Relaxed structures: Mo0.25W0.75Se2 on Bi2Te3

In the stack, the two sheets are strained by up to about 3% to share a cell.

The stack (Bi18Mo4Se32Te27W12), relaxed in r2SCAN+rVV10:
93
Lattice="13.1681 0 0 -6.584 11.4039 0 0 0 28.4907" pbc="T T F"
Te 0 0 7.011
Te 4.388 0 7.01
Te 8.779 0 7.01
Te -2.194 3.801 7.01
Te 2.194 3.801 7.01
Te 6.583 3.801 7.01
Te -4.39 7.604 7.01
Te 0 7.603 7.011
Te 4.389 7.603 7.01
Bi -0.001 2.535 8.724
Bi 4.39 2.535 8.725
Bi 8.778 2.535 8.726
Bi -2.197 6.335 8.725
Bi 2.195 6.335 8.724
Bi 6.585 6.335 8.726
Bi -4.39 10.136 8.724
Bi 0 10.137 8.724
Bi 4.389 10.137 8.724
Te 2.194 1.267 10.782
Te 6.583 1.266 10.776
Te 10.974 1.266 10.779
Te 0 5.068 10.78
Te 4.387 5.068 10.776
Te 8.779 5.069 10.77
Te -2.195 8.871 10.78
Te 2.194 8.87 10.781
Te 6.584 8.871 10.779
Bi 2.196 3.807 12.824
Bi 6.585 3.802 12.83
Bi 10.97 3.805 12.827
Bi 0.001 7.603 12.83
Bi 4.387 7.601 12.829
Bi 8.78 7.598 12.827
Bi -2.189 11.402 12.824
Bi 2.192 11.403 12.829
Bi 6.581 11.402 12.821
Te -0.008 2.545 14.535
Te 4.402 2.542 14.543
Te -4.384 10.125 14.535
Te 4.377 10.13 14.545
Te 8.773 2.539 14.554
Te -2.196 6.335 14.554
Te 2.194 6.342 14.553
Te 6.584 6.328 14.554
Te 0.006 10.133 14.553
Se 6.89 2.07 18.142
Se -1.33 4.913 18.149
Se 5.245 4.918 18.143
Se 8.541 4.923 18.138
Se -2.986 7.782 18.149
Se 0.309 7.771 18.147
Se 3.606 7.776 18.144
Se 1.961 10.625 18.145
Se 0.316 2.062 18.179
Se 3.591 2.064 18.174
Se 10.196 2.067 18.156
Se 1.954 4.91 18.155
Se 6.897 7.782 18.157
Se -4.632 10.632 18.179
Se -1.347 10.628 18.155
Se 5.261 10.63 18.168
W 3.602 0.163 19.842
Mo 6.894 0.169 19.818
W 10.188 0.163 19.827
W -1.329 3.024 19.832
W 1.95 3.025 19.842
W 5.254 3.024 19.822
W 8.535 3.025 19.814
Mo -2.981 5.872 19.815
W 0.311 5.865 19.822
Mo 3.602 5.872 19.818
W 6.894 5.865 19.815
W -4.622 8.727 19.832
W -1.341 8.727 19.82
W 1.963 8.726 19.816
W 5.243 8.728 19.826
Mo 0.31 0.17 19.851
Se 0.307 2.075 21.512
Se 3.608 2.074 21.502
Se 6.897 2.071 21.487
Se 10.181 2.072 21.491
Se -1.338 4.926 21.493
Se 1.957 4.929 21.499
Se 5.249 4.923 21.488
Se 8.54 4.921 21.485
Se -2.978 7.769 21.492
Se 0.312 7.774 21.486
Se 3.6 7.771 21.49
Se 6.893 7.768 21.491
Se -4.625 10.618 21.513
Se -1.329 10.621 21.498
Se 1.954 10.622 21.49
Se 5.242 10.62 21.506
